Relaxed structures: Pm-3n Cr3Si(100) on P-4m2 AlInAs2(100) [zincblende (110)]

6 cells of Cr3Si(100) on 5 of AlInAs2(100), with [012] along [02-1]; the film is strained by +3.6% and −1.6% in the plane and −0.3% along its normal. The learned potential PET-MAD placed the film on the substrate, for up to three pairs of terminations. DFT then relaxed up to 6 Å on each side of the interface, with the rest of the substrate held and the rest of the film rigid, and the same atoms of each slab alone.

The interface (30 Al, 60 As, 108 Cr, 30 In and 36 Si atoms), relaxed in r2SCAN+rVV10:
264
Lattice="-8.2796 5.8982 0 -4.1398 -11.7964 0 0 0 50.4" pbc="T T F"
As -6.212 -7.72 7.099
As -10.351 -1.822 7.099
As -6.212 -1.822 7.099
As -2.072 -1.822 7.099
As -6.212 4.077 7.099
In -8.281 -6.338 7.753
In -4.142 -6.338 7.753
In -8.281 -0.44 7.753
In -4.142 -0.44 7.753
In -8.281 5.458 7.753
As -4.139 -10.197 9.345
Al -6.208 -8.849 9.28
As -8.278 -4.299 9.345
As -4.139 -4.299 9.345
Al -10.348 -2.951 9.28
Al -6.208 -2.951 9.28
Al -2.068 -2.951 9.28
As -8.278 1.599 9.345
As -4.139 1.6 9.345
Al -6.208 2.947 9.28
As -6.206 -7.53 11.402
In -8.275 -5.912 11.44
In -4.136 -5.912 11.44
As -10.346 -1.632 11.402
As -6.206 -1.632 11.402
As -2.066 -1.631 11.402
In -8.275 -0.014 11.44
In -4.136 -0.014 11.44
As -6.206 4.267 11.402
In -8.275 5.884 11.44
As -4.14 -10.195 13.486
Al -6.21 -8.847 13.486
As -8.28 -4.297 13.486
As -4.14 -4.297 13.486
Al -10.35 -2.949 13.486
Al -6.21 -2.949 13.486
Al -2.07 -2.949 13.486
As -8.28 1.601 13.486
As -4.14 1.601 13.486
Al -6.21 2.949 13.486
As -6.21 -7.499 15.556
In -8.28 -5.898 15.556
In -4.14 -5.898 15.556
As -10.35 -1.601 15.556
As -6.21 -1.601 15.556
As -2.07 -1.601 15.556
In -8.28 0 15.556
In -4.14 0 15.556
In 0 0 15.556
As -6.21 4.297 15.556
As -4.14 -10.195 17.625
Al -6.21 -8.847 17.625
As -8.28 -4.297 17.625
As -4.14 -4.297 17.625
Al -10.35 -2.949 17.625
Al -6.21 -2.949 17.625
Al -2.07 -2.949 17.625
As -8.28 1.601 17.625
As -4.14 1.601 17.625
Al -6.21 2.949 17.625
As -6.21 -7.499 19.695
In -8.28 -5.898 19.695
In -4.14 -5.898 19.695
As -10.35 -1.601 19.695
As -6.21 -1.601 19.695
As -2.07 -1.601 19.695
In -8.28 0 19.695
In -4.14 0 19.695
In 0 0 19.695
As -6.21 4.297 19.695
As -4.14 -10.195 21.765
Al -6.21 -8.847 21.765
As -8.28 -4.297 21.765
As -4.14 -4.297 21.765
Al -10.35 -2.949 21.765
Al -6.21 -2.949 21.765
Al -2.07 -2.949 21.765
As -8.28 1.601 21.765
As -4.14 1.601 21.765
Al -6.21 2.949 21.765
As -6.21 -7.499 23.835
In -8.28 -5.898 23.835
In -4.14 -5.898 23.835
As -10.35 -1.601 23.835
As -6.21 -1.601 23.835
As -2.07 -1.601 23.835
In -8.28 0 23.835
In -4.14 0 23.835
In 0 0 23.835
As -6.21 4.297 23.835
As -4.098 -4.146 25.747
Al -6.306 -8.949 25.829
Al -10.387 -2.998 25.842
Al -6.253 -2.975 25.848
As -4.194 -10.204 25.904
Al -2.011 -2.908 25.926
Al -6.064 2.876 25.868
As -8.324 -4.3 25.98
As -8.239 1.602 25.953
As -4.109 1.401 26.11
As -6.348 -7.176 27.458
In -4.166 -5.852 27.62
As -10.212 -7.34 27.766
As -6.009 -1.581 27.807
In -8.269 -0.317 27.765
In -0.102 -0.233 27.766
As -10.539 -1.644 27.902
As -2.227 -1.764 28.123
In -8.308 -5.486 28.391
In -4.157 0.189 28.719
Al -6.274 -6.829 29.834
Al -6.305 3.228 29.834
Al -11.009 -2.865 30.028
Al -9.063 3.301 29.971
As -4.366 -10.7 30.083
As -4.558 -4.801 30.086
As -8.359 -2.835 30.101
Al -5.759 -2.493 30.062
As -7.859 1.11 30.06
As -7.891 -8.758 30.185
Cr -7.197 -4.739 31.005
Cr -9.372 -0.807 31.133
Cr -5.307 1.15 31.099
Cr -5.308 -8.751 31.208
Cr -3.251 -2.827 31.192
Cr -7.426 5.043 31.22
Si -9.38 -5.772 32.043
Cr -5.268 -6.248 32.147
Cr -9.43 1.576 32.137
Si -3.233 -7.668 32.16
Cr -7.329 -7.247 32.224
Cr -3.19 -5.209 32.208
Cr -11.409 -4.29 32.223
Cr -9.49 -3.333 32.239
Cr -7.259 -2.315 32.239
Si -1.172 -1.831 32.227
Cr -7.341 2.6 32.229
Cr -5.296 3.587 32.21
Cr -5.274 -1.352 32.262
Cr -3.196 -0.374 32.27
Si -7.288 0.085 32.256
Cr -1.231 0.586 32.299
Si -3.204 2.03 32.269
Si -5.317 -3.796 32.352
Cr -5.268 -8.728 33.29
Cr -7.379 -4.807 33.258
Cr -3.207 -2.828 33.293
Cr -9.408 -0.868 33.256
Cr -5.272 1.102 33.284
Cr -7.338 5.047 33.294
Si -4.24 -10.686 34.434
Cr -7.868 -8.713 34.438
Cr -3.72 -6.75 34.422
Cr -8.902 -6.746 34.403
Si -6.306 -6.748 34.416
Cr -9.933 -4.802 34.419
Si -2.152 -4.793 34.427
Cr -10.967 -2.818 34.435
Si -8.38 -2.834 34.423
Cr -7.864 1.107 34.433
Cr -8.885 3.065 34.424
Si -6.304 3.071 34.431
Cr -4.747 -4.805 34.47
Cr -5.795 -2.807 34.492
Cr -6.826 -0.865 34.474
Si -4.237 -0.857 34.458
Cr -1.656 -0.864 34.464
Cr -2.691 1.1 34.48
Cr -5.28 -8.718 35.581
Cr -7.345 -4.793 35.555
Cr -3.207 -2.835 35.584
Cr -9.413 -0.86 35.573
Cr -5.277 1.11 35.564
Cr -7.344 5.036 35.585
Si -3.206 -7.741 36.668
Cr -7.347 -7.242 36.667
Cr -5.273 -6.274 36.669
Si -9.416 -5.775 36.668
Cr -3.208 -5.276 36.667
Cr -11.483 -4.308 36.669
Si -5.276 -3.809 36.668
Cr -9.417 -3.31 36.667
Cr -7.343 -2.342 36.669
Si -1.136 -1.843 36.668
Cr -5.278 -1.343 36.667
Cr -3.203 -0.376 36.669
Si -7.346 0.123 36.668
Cr -1.138 0.623 36.667
Cr -9.413 1.59 36.669
Si -3.206 2.089 36.668
Cr -7.347 2.589 36.667
Cr -5.273 3.556 36.669
Cr -5.276 -8.724 37.774
Cr -7.345 -4.792 37.774
Cr -3.206 -2.826 37.774
Cr -9.415 -0.86 37.774
Cr -5.276 1.106 37.774
Cr -7.345 5.039 37.774
Si -4.241 -10.69 38.879
Cr -7.876 -8.71 38.878
Cr -8.886 -6.771 38.877
Si -6.311 -6.757 38.879
Cr -3.736 -6.744 38.878
Cr -9.946 -4.778 38.878
Cr -4.746 -4.805 38.877
Si -2.171 -4.791 38.879
Cr -10.956 -2.839 38.877
Si -8.381 -2.825 38.879
Cr -5.806 -2.812 38.878
Cr -6.816 -0.873 38.877
Si -4.241 -0.859 38.879
Cr -1.666 -0.846 38.878
Cr -7.876 1.12 38.878
Cr -2.676 1.093 38.877
Cr -8.886 3.06 38.877
Si -6.311 3.073 38.879
Cr -5.276 -8.724 40.045
Cr -7.346 -4.792 40.045
Cr -3.206 -2.825 40.045
Cr -9.416 -0.859 40.045
Cr -5.276 1.107 40.045
Cr -7.346 5.039 40.045
Si -3.206 -7.74 41.053
Cr -7.326 -7.234 41.088
Cr -5.296 -6.281 41.089
Si -9.416 -5.774 41.053
Cr -3.186 -5.268 41.088
Cr -11.506 -4.315 41.089
Si -5.276 -3.808 41.053
Cr -9.396 -3.302 41.088
Cr -7.366 -2.349 41.089
Si -1.136 -1.842 41.053
Cr -5.256 -1.336 41.088
Cr -3.227 -0.383 41.089
Si -7.346 0.124 41.053
Cr -1.116 0.63 41.088
Cr -9.436 1.583 41.089
Si -3.206 2.09 41.053
Cr -7.326 2.596 41.088
Cr -5.297 3.549 41.089
Cr -5.274 -8.723 42.352
Cr -7.344 -4.791 42.352
Cr -3.204 -2.825 42.352
Cr -9.414 -0.859 42.352
Cr -5.274 1.107 42.352
Cr -7.344 5.04 42.352
Cr -7.929 -8.659 43.131
Cr -8.836 -6.832 43.127
Cr -3.789 -6.693 43.131
Cr -4.696 -4.866 43.127
Cr -9.999 -4.726 43.131
Cr -10.906 -2.9 43.127
Cr -5.859 -2.761 43.131
Cr -6.766 -0.934 43.127
Cr -1.72 -0.794 43.131
Cr -2.626 1.032 43.127
Cr -7.929 1.172 43.131
Cr -8.836 2.998 43.127
Si -4.243 -10.69 43.364
Si -6.313 -6.758 43.364
Si -2.173 -4.792 43.364
Si -8.382 -2.825 43.364
Si -4.243 -0.86 43.364
Si -6.313 3.073 43.364

The strained slab of Pm-3n Cr3Si(100) alone (108 Cr and 36 Si atoms), relaxed in r2SCAN+rVV10:
144
Lattice="-8.2796 5.8982 0 -4.1398 -11.7964 0 0 0 25.6" pbc="T T F"
Cr -5.249 -8.784 6.754
Cr -7.342 -4.775 6.753
Cr -3.196 -2.834 6.754
Cr -9.418 -0.835 6.755
Cr -5.26 1.076 6.753
Cr -7.368 5.119 6.753
Si -3.204 -7.737 7.557
Si -9.403 -5.775 7.559
Si -5.269 -3.805 7.56
Si -1.126 -1.843 7.558
Si -7.341 0.125 7.561
Si -3.207 2.096 7.559
Cr -7.339 -7.225 7.762
Cr -5.269 -6.285 7.763
Cr -3.198 -5.254 7.758
Cr -11.474 -4.325 7.756
Cr -9.42 -3.294 7.763
Cr -7.335 -2.353 7.759
Cr -5.276 -1.327 7.759
Cr -3.191 -0.387 7.761
Cr -1.137 0.644 7.757
Cr -9.412 1.573 7.758
Cr -7.344 2.603 7.765
Cr -5.271 3.545 7.762
Cr -5.271 -8.72 8.777
Cr -7.34 -4.79 8.774
Cr -3.198 -2.821 8.778
Cr -9.413 -0.859 8.778
Cr -5.271 1.11 8.775
Cr -7.341 5.04 8.777
Si -4.235 -10.687 9.944
Cr -7.848 -8.739 9.889
Si -6.306 -6.754 9.946
Cr -3.708 -6.773 9.89
Cr -8.903 -6.737 9.889
Cr -9.917 -4.807 9.893
Cr -4.763 -4.772 9.89
Si -2.165 -4.789 9.947
Cr -10.972 -2.804 9.893
Si -8.373 -2.824 9.943
Cr -5.777 -2.841 9.892
Si -4.237 -0.855 9.943
Cr -1.639 -0.876 9.893
Cr -6.833 -0.84 9.893
Cr -7.848 1.092 9.89
Cr -2.694 1.127 9.893
Cr -8.902 3.094 9.89
Si -6.304 3.075 9.945
Cr -5.272 -8.72 11.08
Cr -7.34 -4.79 11.08
Cr -3.201 -2.822 11.079
Cr -9.41 -0.858 11.079
Cr -5.271 1.11 11.081
Cr -7.34 5.039 11.079
Si -3.201 -7.739 12.147
Cr -7.343 -7.239 12.145
Cr -5.269 -6.271 12.148
Si -9.411 -5.772 12.147
Cr -3.203 -5.273 12.145
Cr -11.478 -4.305 12.148
Si -5.271 -3.806 12.147
Cr -9.413 -3.307 12.145
Cr -7.338 -2.339 12.148
Si -1.131 -1.84 12.147
Cr -5.273 -1.341 12.145
Cr -3.199 -0.373 12.148
Si -7.341 0.126 12.147
Cr -1.133 0.625 12.145
Cr -9.408 1.593 12.148
Si -3.201 2.092 12.147
Cr -7.343 2.591 12.145
Cr -5.269 3.559 12.148
Cr -5.271 -8.721 13.253
Cr -7.341 -4.789 13.253
Cr -3.201 -2.823 13.253
Cr -9.411 -0.857 13.253
Cr -5.271 1.109 13.253
Cr -7.341 5.042 13.253
Si -4.236 -10.687 14.357
Cr -7.871 -8.707 14.356
Cr -8.882 -6.768 14.356
Si -6.306 -6.754 14.357
Cr -3.732 -6.741 14.356
Cr -9.941 -4.775 14.356
Cr -4.742 -4.802 14.356
Si -2.166 -4.788 14.357
Cr -10.951 -2.836 14.356
Si -8.376 -2.822 14.357
Cr -5.801 -2.809 14.356
Cr -6.812 -0.87 14.356
Si -4.236 -0.856 14.357
Cr -1.662 -0.843 14.356
Cr -7.871 1.123 14.356
Cr -2.672 1.096 14.356
Cr -8.882 3.063 14.356
Si -6.306 3.076 14.357
Cr -5.272 -8.721 15.523
Cr -7.341 -4.789 15.523
Cr -3.202 -2.823 15.523
Cr -9.411 -0.857 15.523
Cr -5.272 1.11 15.523
Cr -7.341 5.042 15.523
Si -3.201 -7.737 16.531
Si -9.411 -5.771 16.531
Si -5.271 -3.805 16.531
Si -1.131 -1.839 16.531
Si -7.341 0.127 16.531
Si -3.201 2.093 16.531
Cr -7.321 -7.231 16.567
Cr -5.292 -6.278 16.567
Cr -3.182 -5.265 16.567
Cr -11.502 -4.312 16.567
Cr -9.391 -3.299 16.567
Cr -7.362 -2.346 16.567
Cr -5.252 -1.333 16.567
Cr -3.222 -0.38 16.567
Cr -1.112 0.633 16.567
Cr -9.432 1.586 16.567
Cr -7.321 2.599 16.567
Cr -5.292 3.552 16.567
Cr -5.269 -8.72 17.831
Cr -7.339 -4.788 17.831
Cr -3.199 -2.822 17.831
Cr -9.409 -0.856 17.831
Cr -5.269 1.11 17.831
Cr -7.339 5.043 17.831
Cr -7.925 -8.656 18.609
Cr -8.831 -6.829 18.606
Cr -3.785 -6.69 18.609
Cr -4.691 -4.863 18.606
Cr -9.994 -4.724 18.609
Cr -10.901 -2.897 18.606
Cr -5.855 -2.758 18.609
Cr -6.761 -0.931 18.606
Cr -1.715 -0.792 18.609
Cr -2.621 1.035 18.606
Cr -7.925 1.175 18.609
Cr -8.831 3.001 18.606
Si -4.238 -10.687 18.842
Si -6.308 -6.755 18.842
Si -2.168 -4.789 18.842
Si -8.378 -2.823 18.842
Si -4.238 -0.857 18.842
Si -6.308 3.076 18.842

The interface (30 Al, 60 As, 108 Cr, 30 In and 36 Si atoms), relaxed in r2SCAN+rVV10:
264
Lattice="-8.2796 5.8982 0 -4.1398 -11.7964 0 0 0 50.4" pbc="T T F"
As -4.144 -10.325 6.859
As -8.284 -4.427 6.859
As -4.144 -4.427 6.859
As -8.284 1.471 6.859
As -4.144 1.471 6.859
Al -6.213 -9.241 7.602
Al -10.353 -3.343 7.602
Al -6.213 -3.343 7.602
Al -2.074 -3.343 7.602
Al -6.213 2.555 7.602
In -4.138 -11.762 9.09
In -8.278 -5.864 9.09
In -4.138 -5.864 9.09
In -8.278 0.035 9.09
In -4.138 0.035 9.09
As -6.209 -7.475 9.269
As -10.349 -1.577 9.269
As -6.209 -1.577 9.269
As -2.07 -1.577 9.269
As -6.209 4.321 9.269
As -4.14 -10.22 11.256
Al -6.21 -8.864 11.311
As -8.28 -4.322 11.256
As -4.14 -4.322 11.256
Al -10.35 -2.966 11.311
Al -6.21 -2.966 11.311
Al -2.07 -2.966 11.311
As -8.28 1.577 11.256
As -4.14 1.577 11.256
Al -6.21 2.933 11.311
As -6.21 -7.499 13.354
In -8.28 -5.898 13.354
In -4.14 -5.898 13.354
As -10.35 -1.601 13.354
As -6.21 -1.601 13.354
As -2.07 -1.601 13.354
In -8.28 0 13.354
In -4.14 0 13.354
In 0 0 13.354
As -6.21 4.297 13.354
As -4.14 -10.195 15.424
Al -6.21 -8.847 15.424
As -8.28 -4.297 15.424
As -4.14 -4.297 15.424
Al -10.35 -2.949 15.424
Al -6.21 -2.949 15.424
Al -2.07 -2.949 15.424
As -8.28 1.601 15.424
As -4.14 1.601 15.424
Al -6.21 2.949 15.424
As -6.21 -7.499 17.494
In -8.28 -5.898 17.494
In -4.14 -5.898 17.494
As -10.35 -1.601 17.494
As -6.21 -1.601 17.494
As -2.07 -1.601 17.494
In -8.28 0 17.494
In -4.14 0 17.494
In 0 0 17.494
As -6.21 4.297 17.494
As -4.14 -10.195 19.564
Al -6.21 -8.847 19.564
As -8.28 -4.297 19.564
As -4.14 -4.297 19.564
Al -10.35 -2.949 19.564
Al -6.21 -2.949 19.564
Al -2.07 -2.949 19.564
As -8.28 1.601 19.564
As -4.14 1.601 19.564
Al -6.21 2.949 19.564
As -6.21 -7.499 21.634
In -8.28 -5.898 21.634
In -4.14 -5.898 21.634
As -10.35 -1.601 21.634
As -6.21 -1.601 21.634
As -2.07 -1.601 21.634
In -8.28 0 21.634
In -4.14 0 21.634
In 0 0 21.634
As -6.21 4.297 21.634
As -4.14 -10.195 23.704
Al -6.21 -8.847 23.704
As -8.28 -4.297 23.704
As -4.14 -4.297 23.704
Al -10.35 -2.949 23.704
Al -6.21 -2.949 23.704
Al -2.07 -2.949 23.704
As -8.28 1.601 23.704
As -4.14 1.601 23.704
Al -6.21 2.949 23.704
As -6.24 4.394 25.634
As -2.038 -1.52 25.742
In -8.284 -0.073 25.729
In -8.263 -5.913 25.758
In -4.196 -5.918 25.761
As -6.204 -1.661 25.834
As -10.405 -1.598 25.766
In -4.162 -0.018 25.756
In -4.156 -11.675 25.867
As -6.245 -7.566 25.877
Al -6.138 2.86 27.505
As -4.051 -4.236 27.75
As -8.291 1.687 27.663
As -8.332 -4.226 27.763
Al -10.389 -2.907 27.846
Al -2.059 -2.838 27.806
As -4.219 1.416 27.922
As -4.227 -10.102 28.045
Al -6.385 -8.887 28.034
Al -6.191 -2.945 28.029
As -6.312 4.272 29.401
In -5.281 -0.413 29.678
In -3.086 -5.425 29.926
In -8.137 0.526 29.948
In -8.819 -5.381 30.041
In -0.101 -0.129 29.969
As -2.308 -1.766 30.129
As -9.918 -1.918 30.182
As -6.714 -7.799 30.306
As -6.235 -3.793 30.422
Cr -9.171 -7.873 31.346
Cr -7.407 -1.802 31.28
Cr -5.389 -5.835 31.41
Cr -11.401 -3.708 31.415
Cr -3.254 0.215 31.42
Cr -9.556 2.239 31.47
Si -7.368 3.174 32.304
Si -5.295 -10.565 32.369
Cr -7.353 -9.144 32.404
Cr -5.294 -8.125 32.417
Cr -3.21 -7.223 32.357
Si -3.282 -4.7 32.45
Cr -1.088 -1.244 32.388
Si -5.323 -0.773 32.385
Cr -9.453 -0.236 32.386
Cr -11.523 -6.15 32.512
Cr -7.459 -4.258 32.464
Cr -5.238 -3.196 32.533
Si -9.373 -2.755 32.493
Cr -3.286 -2.238 32.467
Cr -7.334 0.748 32.496
Cr -5.309 1.689 32.463
Si -7.406 -6.657 32.557
Cr -9.43 -5.188 32.579
Cr -9.473 -7.668 33.523
Cr -5.289 -5.686 33.517
Cr -11.504 -3.716 33.512
Cr -7.35 -1.742 33.476
Cr -3.233 0.204 33.514
Cr -9.452 2.179 33.524
Cr -2.709 -5.691 34.647
Si -2.192 -1.748 34.645
Si -8.412 0.198 34.646
Cr -7.896 4.134 34.645
Cr -5.811 -9.626 34.661
Cr -6.833 -7.673 34.693
Si -4.261 -7.644 34.652
Si -10.491 -5.692 34.711
Cr -7.898 -5.688 34.723
Cr -8.929 -3.727 34.703
Si -6.351 -3.714 34.666
Cr -3.751 -3.713 34.692
Cr -9.962 -1.747 34.668
Cr -4.788 -1.74 34.68
Cr -5.819 0.216 34.656
Cr -0.643 0.221 34.657
Cr -6.871 2.18 34.655
Si -4.263 2.18 34.657
Cr -9.442 -7.659 35.798
Cr -5.303 -5.686 35.812
Cr -11.512 -3.71 35.81
Cr -7.375 -1.749 35.796
Cr -3.237 0.211 35.811
Cr -9.441 2.175 35.812
Si -5.304 -10.601 36.898
Cr -7.372 -9.133 36.898
Cr -5.306 -8.135 36.896
Cr -3.232 -7.167 36.898
Si -7.374 -6.669 36.898
Cr -11.516 -6.169 36.896
Cr -9.442 -5.201 36.898
Si -3.234 -4.702 36.898
Cr -7.376 -4.203 36.896
Cr -5.302 -3.235 36.898
Si -9.444 -2.736 36.898
Cr -3.236 -2.237 36.896
Cr -1.162 -1.269 36.898
Si -5.304 -0.77 36.898
Cr -9.446 -0.271 36.896
Cr -7.372 0.697 36.898
Cr -5.306 1.695 36.896
Si -7.374 3.162 36.898
Cr -9.444 -7.651 38.003
Cr -5.304 -5.685 38.003
Cr -11.514 -3.719 38.003
Cr -7.374 -1.753 38.003
Cr -3.234 0.213 38.003
Cr -9.444 2.179 38.003
Cr -5.835 -9.603 39.107
Cr -6.845 -7.664 39.107
Si -4.269 -7.651 39.108
Si -10.479 -5.684 39.108
Cr -7.905 -5.671 39.107
Cr -2.705 -5.698 39.107
Cr -8.915 -3.732 39.107
Si -6.339 -3.718 39.108
Cr -3.765 -3.705 39.107
Cr -4.775 -1.766 39.107
Si -2.2 -1.752 39.108
Cr -9.975 -1.739 39.107
Si -8.409 0.214 39.108
Cr -5.835 0.227 39.107
Cr -0.635 0.2 39.107
Cr -6.845 2.166 39.107
Si -4.269 2.18 39.108
Cr -7.905 4.159 39.107
Cr -9.445 -7.651 40.274
Cr -5.305 -5.685 40.274
Cr -11.514 -3.719 40.274
Cr -7.375 -1.753 40.274
Cr -3.235 0.213 40.274
Cr -9.445 2.18 40.274
Si -5.305 -10.599 41.282
Cr -7.395 -9.14 41.318
Cr -5.285 -8.127 41.318
Cr -3.255 -7.174 41.318
Si -7.375 -6.667 41.282
Cr -11.494 -6.161 41.318
Cr -9.465 -5.208 41.318
Si -3.235 -4.701 41.282
Cr -7.355 -4.195 41.318
Cr -5.325 -3.242 41.318
Si -9.444 -2.735 41.282
Cr -3.215 -2.229 41.318
Cr -1.185 -1.276 41.318
Si -5.305 -0.769 41.282
Cr -9.425 -0.263 41.318
Cr -7.395 0.69 41.318
Cr -5.285 1.703 41.318
Si -7.375 3.163 41.282
Cr -9.442 -7.65 42.582
Cr -5.302 -5.684 42.582
Cr -11.512 -3.718 42.582
Cr -7.372 -1.752 42.582
Cr -3.233 0.214 42.582
Cr -9.442 2.18 42.582
Cr -5.888 -9.552 43.36
Cr -6.794 -7.725 43.357
Cr -2.655 -5.759 43.357
Cr -7.958 -5.62 43.36
Cr -8.864 -3.793 43.357
Cr -3.818 -3.654 43.36
Cr -4.724 -1.827 43.357
Cr -10.028 -1.688 43.36
Cr -0.585 0.139 43.357
Cr -5.888 0.279 43.36
Cr -6.794 2.105 43.357
Cr -7.958 4.211 43.36
Si -4.271 -7.651 43.593
Si -10.481 -5.685 43.593
Si -6.341 -3.719 43.593
Si -2.201 -1.753 43.593
Si -8.411 0.213 43.593
Si -4.271 2.18 43.593
